Relaxed structures from a DFT study of these cases:
- the reaction O-H* + Ru(tmm)(CO)3 → O-Ru(CO)3(tmm·H)* (Ru(tmm)(CO)3 = tricarbonyl(trimethylenemethane)ruthenium) at a full inhibitor layer of (dimethylamino)trimethylsilane (bound by SiMe3(NMe2) + H* → SiC3H9* + C2H7N; 2.0 per nm²), less one molecule per cell, on β-Si3N4(0001) with 6.0 OH and 6.0 NH per nm²
- tricarbonyl(trimethylenemethane)ruthenium adsorbed on a full inhibitor layer of (dimethylamino)trimethylsilane (bound by SiMe3(NMe2) + H* → SiC3H9* + C2H7N; 2.0 per nm²), less one molecule per cell, on β-Si3N4(0001) with 6.0 OH and 6.0 NH per nm²
- the reaction Ru(tmm)(CO)3 → Ru(tmm)(CO)2* + CO (Ru(tmm)(CO)3 = tricarbonyl(trimethylenemethane)ruthenium) at a full inhibitor layer of (dimethylamino)trimethylsilane (bound by SiMe3(NMe2) + H* → SiC3H9* + C2H7N; 2.0 per nm²), less one molecule per cell, on β-Si3N4(0001) with 6.0 OH and 6.0 NH per nm²
- the reaction O-H* + Ru(tmm)(CO)3 → O-Ru(CO)3(tmm·H)* (Ru(tmm)(CO)3 = tricarbonyl(trimethylenemethane)ruthenium) at a full inhibitor layer of (dimethylamino)trimethylsilane (bound by SiMe3(NMe2) + H* → SiC3H9* + C2H7N; 2.0 per nm²) on β-Si3N4(0001) with 6.0 OH and 6.0 NH per nm²
- the reaction Ru(tmm)(CO)3 → Ru(tmm)(CO)2* + CO (Ru(tmm)(CO)3 = tricarbonyl(trimethylenemethane)ruthenium) at a full inhibitor layer of (dimethylamino)trimethylsilane (bound by SiMe3(NMe2) + H* → SiC3H9* + C2H7N; 2.0 per nm²) on β-Si3N4(0001) with 6.0 OH and 6.0 NH per nm²
- tricarbonyl(trimethylenemethane)ruthenium adsorbed on a full inhibitor layer of (dimethylamino)trimethylsilane (bound by SiMe3(NMe2) + H* → SiC3H9* + C2H7N; 2.0 per nm²) on β-Si3N4(0001) with 6.0 OH and 6.0 NH per nm²

They can include metastable forms and reference structures, such as a clean host or a free molecule. Learned potentials proposed many of the starting structures, and made any amorphous part.

A slab (C16H66N60O12RuSi48), relaxed in r2SCAN+rVV10 with the first 60 atoms held:
203
Lattice="13.1581 0 0 -6.5791 11.3953 0 0 0 32.5" pbc="T T F"
H 10.907 0.976 6
H 6.859 1.361 6
H 1.971 1.461 6
H 4.328 4.775 6
H 0.28 5.159 6
H 8.55 5.26 6
H -2.251 8.573 6
H 6.859 8.958 6
H 1.971 9.058 6
H 4.546 1.866 6.36
H -0.657 2.727 6.36
H 9.269 3.005 6.359
H -2.033 5.664 6.36
H 5.922 6.525 6.36
H 2.689 6.803 6.359
H 4.546 9.463 6.36
H -0.657 10.323 6.36
H -3.89 10.602 6.359
N 8.772 0 7.197
Si 10.487 0.212 7.197
Si 7.731 1.379 7.197
Si 1.52 2.207 7.197
N -0.203 2.392 7.197
N 4.609 2.426 7.197
N 8.752 2.779 7.197
N 2.193 3.798 7.197
Si 3.908 4.011 7.197
Si 1.152 5.177 7.197
Si 8.099 6.006 7.197
N -1.97 6.225 7.197
N 6.376 6.191 7.197
N 2.173 6.577 7.197
N -4.386 7.597 7.197
Si -2.672 7.809 7.197
Si 7.731 8.975 7.197
Si 1.52 9.804 7.197
N -0.203 9.989 7.197
N 4.609 10.023 7.197
N -4.406 10.375 7.197
N 4.386 0 8.649
N 10.985 1.02 8.649
N 1.97 1.372 8.649
N 6.783 1.406 8.649
Si 5.059 1.591 8.649
Si -1.152 2.42 8.649
Si 9.251 3.586 8.649
N -2.193 3.799 8.649
N 4.406 4.818 8.649
N 0.203 5.205 8.649
N 8.549 5.171 8.649
Si -1.52 5.389 8.649
Si 5.427 6.218 8.649
Si 2.672 7.384 8.649
N 4.386 7.597 8.649
N -2.173 8.617 8.649
N 1.97 8.969 8.649
N 6.782 9.003 8.649
Si 5.059 9.188 8.649
Si -1.152 10.017 8.649
Si -3.908 11.183 8.649
N 8.769 0.001 10.119
Si 10.489 0.199 10.1
Si 7.738 1.391 10.098
Si 1.509 2.209 10.095
N -0.218 2.39 10.098
N 4.616 2.411 10.103
N 8.765 2.789 10.095
N 2.191 3.799 10.12
Si 3.911 3.999 10.102
Si 1.16 5.189 10.097
Si 8.087 6.008 10.095
N -1.962 6.209 10.103
N 6.36 6.191 10.099
N 2.186 6.588 10.096
N 8.769 7.599 10.118
Si -2.668 7.796 10.101
Si 7.737 8.988 10.099
Si 1.508 9.806 10.096
N -0.219 9.988 10.098
N 4.616 10.007 10.104
N -4.393 10.386 10.096
N 1.976 1.382 11.538
N 6.798 1.43 11.549
N 0.22 5.224 11.548
N 8.556 5.181 11.535
N 1.972 8.98 11.54
N 10.98 1.001 11.553
Si 5.078 1.585 11.567
Si -1.157 2.399 11.564
Si 9.25 3.602 11.553
N 4.401 4.8 11.557
Si -1.499 5.381 11.566
Si 5.422 6.199 11.567
Si 2.669 7.399 11.557
N -2.176 8.597 11.555
N 6.798 9.028 11.552
Si 5.078 9.182 11.569
Si -1.158 9.996 11.564
Si -3.907 11.198 11.554
N -2.19 3.793 11.663
N 4.388 7.594 11.669
N -2.19 11.392 11.665
N -0.135 2.392 12.921
N 6.446 6.189 12.924
N -0.139 9.995 12.924
Si 10.478 0.233 13.02
Si 7.725 1.345 13.014
Si 1.544 2.21 13.003
N 4.579 2.447 12.987
N 8.754 2.728 12.957
Si 3.903 4.029 13.025
Si 1.146 5.136 13.014
Si 8.126 6.011 13
N -1.999 6.242 12.983
N 2.17 6.524 12.958
Si -2.676 7.821 13.021
Si 7.728 8.939 13.017
Si 1.54 9.811 13.003
N 4.579 10.047 12.989
N -4.399 10.323 12.961
N -4.376 7.589 13.145
N 2.204 3.788 13.157
N 2.199 11.389 13.15
H 4.089 1.82 13.626
H 9.534 2.641 13.605
H -2.49 5.614 13.62
H 2.943 6.448 13.617
H 4.083 9.421 13.625
H -3.612 10.231 13.601
H -0.583 2.72 13.767
H 5.993 6.492 13.776
H -0.587 10.353 13.758
H 1.868 0.408 14.174
H 6.005 1.964 14.184
H 8.455 4.218 14.184
H -0.558 5.773 14.193
H 1.856 8.024 14.206
H 6.003 9.56 14.171
O 10.938 1.135 14.287
O 2.054 1.356 14.311
O 6.757 1.36 14.328
O 4.376 4.92 14.297
O 0.175 5.145 14.326
O 8.653 5.165 14.304
O -2.209 8.698 14.298
O 2.056 8.972 14.315
O 6.761 8.968 14.333
Si 10.964 1.169 15.95
H -2.488 11.219 15.942
H 0.184 1.901 16.04
H -0.912 3.282 15.976
Si 4.339 4.96 15.96
Si -2.134 8.758 15.957
H -0.763 10.835 15.955
H 1.944 5.626 16.099
H 6.038 6.764 16.148
H 3.011 7.044 16.122
H 0.182 7.893 16.071
H 8.495 1.346 16.213
H 3.273 2.739 16.176
H 9.254 2.943 16.239
H 6.806 5.176 16.169
H 3.751 10.195 16.196
H 5.514 10.358 16.221
H -4.002 7.193 16.341
H -4.596 8.849 16.296
C -0.774 2.282 16.401
H 5.033 2.598 16.353
H -0.976 6.588 16.362
C -1.738 10.535 16.351
C 5.935 5.737 16.515
C 2.895 6.014 16.474
C -0.768 7.644 16.55
C 9.368 1.903 16.561
C 4.163 3.216 16.596
C -3.775 8.219 16.647
C 4.579 10.813 16.559
H 2.165 0.868 17.249
H -1.712 10.695 17.431
H -0.697 2.405 17.483
H -5.784 11.061 17.493
H 5.977 5.781 17.607
H 2.823 6.056 17.564
H -0.629 7.756 17.629
H 9.356 1.904 17.655
H 4.059 3.225 17.684
H -3.768 8.252 17.74
H 4.562 10.773 17.65
C 1.647 0.187 17.914
H 3.934 1.075 18.954
C -4.21 10.969 18.983
O 1.636 3.967 19.145
C 1.48 2.879 19.466
H 7.301 9.665 19.516
C 3.373 0.396 19.585
O 11.365 0.992 19.845
C 12.51 1.028 19.894
C -5.008 10.217 19.9
Ru 1.26 1.043 19.952
H 3.881 0.035 20.471
H -4.543 9.818 20.793
C 1.418 1.278 21.844
O 1.546 1.381 22.976

A slab (C16H66N60O12RuSi48), relaxed in r2SCAN+rVV10 with the first 60 atoms held:
203
Lattice="13.1581 0 0 -6.5791 11.3953 0 0 0 32.5" pbc="T T F"
H 10.907 0.976 6
H 6.859 1.361 6
H 1.971 1.461 6
H 4.328 4.775 6
H 0.28 5.159 6
H 8.55 5.26 6
H -2.251 8.573 6
H 6.859 8.958 6
H 1.971 9.058 6
H 4.546 1.866 6.36
H -0.657 2.727 6.36
H 9.269 3.005 6.359
H -2.033 5.664 6.36
H 5.922 6.525 6.36
H 2.689 6.803 6.359
H 4.546 9.463 6.36
H -0.657 10.323 6.36
H -3.89 10.602 6.359
N 8.772 0 7.197
Si 10.487 0.212 7.197
Si 7.731 1.379 7.197
Si 1.52 2.207 7.197
N -0.203 2.392 7.197
N 4.609 2.426 7.197
N 8.752 2.779 7.197
N 2.193 3.798 7.197
Si 3.908 4.011 7.197
Si 1.152 5.177 7.197
Si 8.099 6.006 7.197
N -1.97 6.225 7.197
N 6.376 6.191 7.197
N 2.173 6.577 7.197
N -4.386 7.597 7.197
Si -2.672 7.809 7.197
Si 7.731 8.975 7.197
Si 1.52 9.804 7.197
N -0.203 9.989 7.197
N 4.609 10.023 7.197
N -4.406 10.375 7.197
N 4.386 0 8.649
N 10.985 1.02 8.649
N 1.97 1.372 8.649
N 6.783 1.406 8.649
Si 5.059 1.591 8.649
Si -1.152 2.42 8.649
Si 9.251 3.586 8.649
N -2.193 3.799 8.649
N 4.406 4.818 8.649
N 0.203 5.205 8.649
N 8.549 5.171 8.649
Si -1.52 5.389 8.649
Si 5.427 6.218 8.649
Si 2.672 7.384 8.649
N 4.386 7.597 8.649
N -2.173 8.617 8.649
N 1.97 8.969 8.649
N 6.782 9.003 8.649
Si 5.059 9.188 8.649
Si -1.152 10.017 8.649
Si -3.908 11.183 8.649
N 8.77 0.002 10.118
Si 10.49 0.2 10.101
Si 7.738 1.391 10.098
Si 1.508 2.209 10.095
N -0.219 2.392 10.099
N 4.617 2.41 10.104
N 8.764 2.79 10.096
N 2.191 3.8 10.118
Si 3.911 3.998 10.101
Si 1.159 5.189 10.099
Si 8.087 6.008 10.094
N -1.963 6.209 10.104
N 6.36 6.19 10.098
N 2.186 6.587 10.095
N -4.388 7.598 10.12
Si -2.668 7.797 10.101
Si 7.738 8.988 10.098
Si 1.508 9.807 10.094
N -0.219 9.989 10.099
N 4.618 10.008 10.104
N -4.392 10.386 10.097
N 1.976 1.383 11.537
N 6.798 1.427 11.55
N 8.552 5.181 11.536
N 1.976 8.979 11.533
N 10.981 1.001 11.556
Si 5.079 1.586 11.571
Si -1.157 2.4 11.566
Si 9.247 3.6 11.556
N 4.403 4.799 11.555
N 0.219 5.227 11.551
Si -1.501 5.381 11.567
Si 5.421 6.199 11.564
Si 2.672 7.401 11.552
N -2.176 8.597 11.557
N 6.8 9.026 11.551
Si 5.08 9.183 11.568
Si -1.156 9.998 11.566
Si -3.908 11.199 11.556
N 10.966 3.793 11.666
N 4.39 7.594 11.665
N -2.19 11.392 11.668
N -0.136 2.39 12.924
N 6.443 6.197 12.923
N -0.134 9.988 12.924
Si 10.483 0.23 13.023
Si 7.726 1.339 13.015
Si 1.544 2.212 13.002
N 4.582 2.449 12.991
N 8.748 2.726 12.959
Si 3.9 4.028 13.022
Si 1.149 5.142 13.017
Si 8.122 6.011 12.998
N -1.999 6.242 12.987
N 2.179 6.526 12.956
Si -2.674 7.823 13.021
Si 7.729 8.939 13.016
Si 1.546 9.809 12.998
N 4.584 10.045 12.989
N -4.402 10.322 12.96
N 2.2 3.791 13.144
N 2.205 11.386 13.149
N -4.375 7.588 13.153
H 4.093 1.824 13.632
H 9.521 2.653 13.617
H -2.491 5.616 13.625
H 2.966 6.435 13.596
H 4.086 9.419 13.624
H -3.626 10.245 13.614
H -0.59 2.689 13.777
H 6 6.559 13.758
H -0.581 10.319 13.769
H 1.868 0.42 14.196
H 6.014 1.937 14.227
H 8.415 4.223 14.208
H -0.562 5.773 14.188
H 1.895 8.006 14.151
H 6.008 9.556 14.182
O 10.947 1.122 14.298
O 6.769 1.333 14.337
O 2.066 1.367 14.308
O 4.349 4.93 14.29
O 0.192 5.174 14.341
O 8.64 5.166 14.304
O -2.203 8.702 14.302
O 2.073 8.956 14.294
O 6.761 8.953 14.333
H 4.758 7.495 15.811
Si 4.359 5.046 15.947
Si 10.941 1.119 15.961
Si -2.213 8.634 15.963
H 0.217 1.596 16.14
H -0.718 3.091 16.124
H -3.391 6.448 16.096
H 3.042 7.163 16.084
H 0.257 8.636 16.11
H 8.49 1.508 16.174
H 9.381 3.039 16.24
H 6.357 3.574 16.192
H 6.809 5.277 16.166
H -4.555 9.408 16.188
H 3.552 10.177 16.153
H -3.434 10.781 16.199
H 3.075 2.944 16.3
H 2.028 4.357 16.346
H -1.64 6.238 16.261
C 4.055 6.843 16.339
H 5.319 10.242 16.292
H -0.361 10.28 16.254
C 9.4 1.987 16.545
C -0.705 2.061 16.497
C 6.059 4.57 16.531
C -2.484 6.881 16.526
C -0.549 9.24 16.533
C -3.582 9.755 16.547
C 3.009 3.977 16.648
C 4.389 10.751 16.562
O 5.053 1.267 16.793
H 4.19 7.029 17.408
H 9.362 1.976 17.638
H -0.652 2.116 17.587
H 6.101 4.579 17.623
H -2.584 6.846 17.614
H -0.477 9.164 17.622
H -3.624 9.789 17.639
H 3.044 3.969 17.742
H 4.309 10.716 17.652
C 5.466 1.364 17.856
H 0.97 10.593 18.641
O 8.057 3.776 19.442
H -1.358 10.133 19.414
C 7.301 2.92 19.49
C 1.085 11.233 19.507
H 8.668 0.193 19.706
Ru 6.101 1.44 19.66
C 4.614 2.433 20.333
C -1.172 10.79 20.254
C 0.179 11.103 20.605
O 3.725 3.016 20.759
H -1.925 10.791 21.032
C 6.897 0.705 21.621
H 7.888 1.072 21.859
H 6.173 0.734 22.426

A slab (C9H60N60O9Si48), relaxed in r2SCAN+rVV10 with the first 60 atoms held:
186
Lattice="13.1581 0 0 -6.5791 11.3953 0 0 0 25" pbc="T T F"
H 10.907 0.976 6
H 6.859 1.361 6
H 1.971 1.461 6
H 4.328 4.775 6
H 0.28 5.159 6
H 8.55 5.26 6
H -2.251 8.573 6
H 6.859 8.958 6
H 1.971 9.058 6
H 4.546 1.866 6.36
H -0.657 2.727 6.36
H 9.269 3.005 6.359
H -2.033 5.664 6.36
H 5.922 6.525 6.36
H 2.689 6.803 6.359
H 4.546 9.463 6.36
H -0.657 10.323 6.36
H -3.89 10.602 6.359
N 8.772 0 7.197
Si 10.487 0.212 7.197
Si 7.731 1.379 7.197
Si 1.52 2.207 7.197
N -0.203 2.392 7.197
N 4.609 2.426 7.197
N 8.752 2.779 7.197
N 2.193 3.798 7.197
Si 3.908 4.011 7.197
Si 1.152 5.177 7.197
Si 8.099 6.006 7.197
N -1.97 6.225 7.197
N 6.376 6.191 7.197
N 2.173 6.577 7.197
N -4.386 7.597 7.197
Si -2.672 7.809 7.197
Si 7.731 8.975 7.197
Si 1.52 9.804 7.197
N -0.203 9.989 7.197
N 4.609 10.023 7.197
N -4.406 10.375 7.197
N 4.386 0 8.649
N 10.985 1.02 8.649
N 1.97 1.372 8.649
N 6.783 1.406 8.649
Si 5.059 1.591 8.649
Si -1.152 2.42 8.649
Si 9.251 3.586 8.649
N -2.193 3.799 8.649
N 4.406 4.818 8.649
N 0.203 5.205 8.649
N 8.549 5.171 8.649
Si -1.52 5.389 8.649
Si 5.427 6.218 8.649
Si 2.672 7.384 8.649
N 4.386 7.597 8.649
N -2.173 8.617 8.649
N 1.97 8.969 8.649
N 6.782 9.003 8.649
Si 5.059 9.188 8.649
Si -1.152 10.017 8.649
Si -3.908 11.183 8.649
N 8.769 0.001 10.12
Si 10.49 0.2 10.102
Si 7.737 1.391 10.099
Si 1.509 2.209 10.095
N -0.219 2.391 10.098
N 4.617 2.411 10.103
N 8.765 2.789 10.095
N 2.191 3.8 10.119
Si 3.911 3.999 10.102
Si 1.159 5.19 10.098
Si 8.087 6.008 10.095
N -1.962 6.209 10.103
N 6.36 6.191 10.099
N 2.186 6.589 10.096
N -4.388 7.599 10.118
Si -2.668 7.797 10.102
Si 7.737 8.988 10.099
Si 1.508 9.805 10.096
N -0.219 9.988 10.098
N 4.616 10.007 10.104
N -4.393 10.386 10.095
N 1.976 1.382 11.536
N 6.798 1.431 11.55
N 0.219 5.226 11.549
N 8.555 5.18 11.535
N 1.972 8.979 11.539
N 10.981 1 11.556
Si 5.078 1.586 11.568
Si -1.156 2.4 11.565
Si 9.25 3.6 11.554
N 4.402 4.799 11.557
Si -1.501 5.382 11.567
Si 5.423 6.199 11.567
Si 2.669 7.398 11.558
N -2.174 8.596 11.557
N 6.798 9.027 11.551
Si 5.077 9.182 11.569
Si -1.157 9.997 11.565
Si -3.908 11.198 11.553
N -2.19 3.794 11.663
N 4.388 7.593 11.667
N -2.19 11.392 11.664
N -0.134 2.392 12.922
N 6.446 6.189 12.924
N -0.137 9.997 12.925
Si 10.482 0.231 13.024
Si 7.725 1.342 13.016
Si 1.545 2.211 13.001
N 4.58 2.448 12.989
N 8.755 2.726 12.959
Si 3.903 4.03 13.026
Si 1.145 5.137 13.017
Si 8.126 6.01 13
N -1.999 6.242 12.987
N 2.171 6.524 12.96
Si -2.676 7.824 13.023
Si 7.728 8.938 13.017
Si 1.542 9.81 13.003
N 4.58 10.044 12.989
N -4.399 10.322 12.958
N -4.376 7.588 13.146
N 2.203 3.789 13.157
N 2.203 11.388 13.157
H 4.087 1.822 13.628
H 9.535 2.64 13.607
H -2.5 5.615 13.618
H 2.946 6.445 13.616
H 4.088 9.419 13.628
H -3.613 10.233 13.599
H -0.584 2.709 13.771
H 5.993 6.493 13.776
H -0.584 10.351 13.761
H 1.871 0.406 14.162
H 5.999 1.959 14.176
H 8.457 4.212 14.177
H -0.577 5.757 14.174
H 1.857 8.016 14.196
H 6.008 9.563 14.18
O 10.952 1.125 14.295
O 2.06 1.354 14.3
O 6.753 1.358 14.328
O 4.374 4.925 14.294
O 0.169 5.147 14.326
O 8.655 5.16 14.3
O -2.214 8.709 14.298
O 2.057 8.963 14.31
O 6.764 8.966 14.335
Si 10.94 1.116 15.96
Si 4.351 4.937 15.96
Si -2.196 8.783 15.96
H -2.984 11.148 15.96
H -1.22 11.072 15.988
H 0.228 1.503 16.13
H 1.95 5.588 16.099
H 0.235 8.37 16.139
H 3.474 10.202 16.118
H 8.507 1.609 16.152
H 3.329 2.685 16.155
H -0.65 3.032 16.168
H 9.466 3.097 16.192
H 6.814 5.188 16.154
H 6.025 6.765 16.16
H 3.007 7.009 16.173
H 5.091 2.592 16.305
H -3.825 6.946 16.288
H -0.66 6.857 16.322
H -4.639 8.505 16.29
H 5.24 10.213 16.298
C -2.13 10.6 16.37
C -0.672 1.992 16.509
C 9.433 2.054 16.523
C 5.938 5.732 16.513
C 2.895 5.968 16.494
C 4.21 3.184 16.568
C -0.665 7.922 16.569
C -3.738 7.983 16.623
C 4.319 10.747 16.551
H -2.143 10.755 17.452
H -0.611 2.008 17.6
H 9.382 2.071 17.615
H 5.989 5.761 17.605
H 2.815 5.982 17.585
H 4.212 10.708 17.638
H 4.123 3.16 17.658
H -3.732 7.983 17.716
H -0.587 8.003 17.657

A slab (C9H60N60O9Si48), relaxed in r2SCAN+rVV10 with the first 60 atoms held:
186
Lattice="13.1581 0 0 -6.5791 11.3953 0 0 0 25" pbc="T T F"
H 10.907 0.976 6
H 6.859 1.361 6
H 1.971 1.461 6
H 4.328 4.775 6
H 0.28 5.159 6
H 8.55 5.26 6
H -2.251 8.573 6
H 6.859 8.958 6
H 1.971 9.058 6
H 4.546 1.866 6.36
H -0.657 2.727 6.36
H 9.269 3.005 6.359
H -2.033 5.664 6.36
H 5.922 6.525 6.36
H 2.689 6.803 6.359
H 4.546 9.463 6.36
H -0.657 10.323 6.36
H -3.89 10.602 6.359
N 8.772 0 7.197
Si 10.487 0.212 7.197
Si 7.731 1.379 7.197
Si 1.52 2.207 7.197
N -0.203 2.392 7.197
N 4.609 2.426 7.197
N 8.752 2.779 7.197
N 2.193 3.798 7.197
Si 3.908 4.011 7.197
Si 1.152 5.177 7.197
Si 8.099 6.006 7.197
N -1.97 6.225 7.197
N 6.376 6.191 7.197
N 2.173 6.577 7.197
N -4.386 7.597 7.197
Si -2.672 7.809 7.197
Si 7.731 8.975 7.197
Si 1.52 9.804 7.197
N -0.203 9.989 7.197
N 4.609 10.023 7.197
N -4.406 10.375 7.197
N 4.386 0 8.649
N 10.985 1.02 8.649
N 1.97 1.372 8.649
N 6.783 1.406 8.649
Si 5.059 1.591 8.649
Si -1.152 2.42 8.649
Si 9.251 3.586 8.649
N -2.193 3.799 8.649
N 4.406 4.818 8.649
N 0.203 5.205 8.649
N 8.549 5.171 8.649
Si -1.52 5.389 8.649
Si 5.427 6.218 8.649
Si 2.672 7.384 8.649
N 4.386 7.597 8.649
N -2.173 8.617 8.649
N 1.97 8.969 8.649
N 6.782 9.003 8.649
Si 5.059 9.188 8.649
Si -1.152 10.017 8.649
Si -3.908 11.183 8.649
N 8.771 -0.001 10.116
Si 10.49 0.201 10.103
Si 7.735 1.386 10.098
Si 1.506 2.21 10.095
N -0.221 2.394 10.1
N 4.617 2.411 10.103
N 8.758 2.791 10.098
N 2.191 3.8 10.119
Si 3.911 3.998 10.101
Si 1.159 5.19 10.098
Si 8.092 6.01 10.097
N -1.961 6.214 10.1
N 6.363 6.187 10.1
N 2.188 6.588 10.096
N -4.389 7.602 10.119
Si -2.668 7.8 10.1
Si 7.735 8.991 10.099
Si 1.508 9.805 10.096
N -0.22 9.983 10.098
N 4.616 10.008 10.102
N -4.395 10.388 10.097
N 1.974 1.386 11.537
N 6.791 1.39 11.54
N 0.219 5.229 11.55
N 8.573 5.194 11.545
N 1.971 8.976 11.539
N 10.977 1.005 11.556
Si 5.08 1.58 11.565
Si -1.165 2.405 11.566
Si 9.242 3.594 11.563
N 4.403 4.799 11.557
Si -1.501 5.382 11.56
Si 5.423 6.198 11.565
Si 2.67 7.398 11.556
N -2.176 8.599 11.556
N 6.794 9.032 11.551
Si 5.072 9.188 11.571
Si -1.155 10 11.565
Si -3.911 11.203 11.553
N -2.195 3.8 11.655
N 4.39 7.594 11.669
N -2.194 11.39 11.666
N -0.14 2.401 12.921
N 8.702 2.729 12.924
N 6.446 6.189 12.928
N -0.139 9.988 12.929
Si 10.472 0.249 13.03
Si 7.72 1.344 13.012
Si 1.537 2.214 13.002
N 4.579 2.445 12.984
Si 3.903 4.025 13.021
Si 1.145 5.139 13.017
Si 8.125 6.017 12.99
N -1.997 6.246 12.982
N 2.175 6.523 12.959
Si -2.677 7.826 13.016
Si 7.723 8.951 13.013
Si 1.543 9.809 13.003
N 4.574 10.053 12.985
N -4.405 10.332 12.962
N -4.381 7.602 13.143
N 2.202 3.79 13.159
N 2.196 11.386 13.158
H 4.092 1.817 13.625
H -2.491 5.608 13.605
H 2.95 6.446 13.614
H 4.081 9.429 13.624
H -3.619 10.244 13.602
H -0.608 2.66 13.779
H 9.065 3.08 13.801
H 5.989 6.524 13.766
H -0.572 10.39 13.751
H 1.858 0.41 14.158
H 6.017 1.978 14.185
H -0.574 5.771 14.165
H 1.856 8.014 14.197
H 6.006 9.558 14.192
O 10.98 1.096 14.312
O 2.046 1.357 14.303
O 6.749 1.351 14.33
O 4.376 4.912 14.297
O 0.176 5.169 14.333
O 8.679 5.166 14.301
O -2.216 8.693 14.307
O 2.061 8.96 14.309
O 6.765 8.962 14.339
H 8.651 5.691 15.109
H -1.547 11.17 15.928
Si 10.923 1.12 15.966
Si 4.34 4.905 15.958
Si -2.166 8.774 15.96
H 8.505 1.7 16.119
H 9.516 3.15 16.139
H 2.003 5.722 16.088
H 6.207 6.546 16.121
H -4.516 7.98 16.148
H 0.301 8.683 16.144
H -3.3 10.995 16.06
H 0.218 1.415 16.202
H 3.145 2.74 16.183
H -0.595 2.978 16.173
H 6.789 4.868 16.218
H 3.148 7.073 16.166
H 3.362 10.25 16.171
H 4.897 2.511 16.269
H -0.392 7.065 16.264
H 5.125 10.189 16.336
C -2.344 10.577 16.387
C -0.671 1.95 16.542
C 9.441 2.118 16.496
C 5.994 5.552 16.527
C 2.967 6.043 16.491
C 4.075 3.168 16.567
H -3.356 6.69 16.568
C -0.536 8.11 16.553
C 4.23 10.764 16.592
C -3.573 7.76 16.657
H -2.278 10.732 17.467
H -0.64 1.994 17.634
H 9.378 2.157 17.587
H 6.025 5.634 17.616
H 2.878 6.063 17.581
H -0.474 8.16 17.643
H 4.027 3.147 17.659
H -3.715 7.961 17.722
H 4.133 10.745 17.681
